Relaxed surfaces of Ca5Al2Bi6 (Pbam)

Miller indices refer to the conventional cell with roughly a = 7.6 Å, b = 23.6 Å, c = 4.6 Å. A slab's termination, or an adsorbate's site, needn't be the most stable one. Unless it was free, the lattice is the bulk crystal's, which may come from another functional.

A (010) slab (8 Al, 24 Bi and 20 Ca atoms), relaxed in r2SCAN+rVV10:
52
Lattice="4.5344 0 0 0 14.991 0 0 0 38.5154" pbc="T T F"
Ca 0 3.304 7.581
Bi 2.267 1.049 7.756
Bi 2.267 5.609 8.252
Ca 0 14.709 9.651
Ca 0 7.39 9.774
Al 2.267 2.343 10.19
Bi 0 11.399 10.381
Bi 0 4.102 10.7
Al 2.267 10.151 11.153
Bi 2.267 0.184 12.019
Bi 2.267 7.648 12.112
Ca 0 2.04 13.323
Ca 0 13.274 13.385
Ca 0 9.535 13.514
Ca 0 5.787 13.587
Bi 2.267 11.375 14.838
Bi 2.267 3.84 14.865
Bi 0 0.248 16.05
Bi 0 7.73 16.129
Al 2.267 13.663 16.418
Al 2.267 6.111 16.467
Ca 0 3.423 17.201
Ca 0 10.982 17.193
Bi 2.267 5.284 19.204
Bi 2.267 12.793 19.163
Ca 0 0 19.258
Ca 0 7.496 19.258
Bi 2.267 9.707 19.312
Bi 2.267 2.198 19.352
Ca 0 4.009 21.322
Ca 0 11.568 21.314
Al 2.267 8.881 22.049
Al 2.267 1.328 22.098
Bi 0 7.261 22.387
Bi 0 14.743 22.465
Bi 2.267 3.616 23.678
Bi 2.267 11.151 23.651
Ca 0 9.204 24.929
Ca 0 5.456 25.002
Ca 0 1.717 25.13
Ca 0 12.951 25.192
Bi 2.267 7.343 26.404
Bi 2.267 14.807 26.497
Al 2.267 4.84 27.362
Bi 0 10.889 27.816
Bi 0 3.592 28.134
Al 2.267 12.648 28.325
Ca 0 7.601 28.741
Ca 0 0.282 28.864
Bi 2.267 9.382 30.264
Bi 2.267 13.942 30.76
Ca 0 11.687 30.934
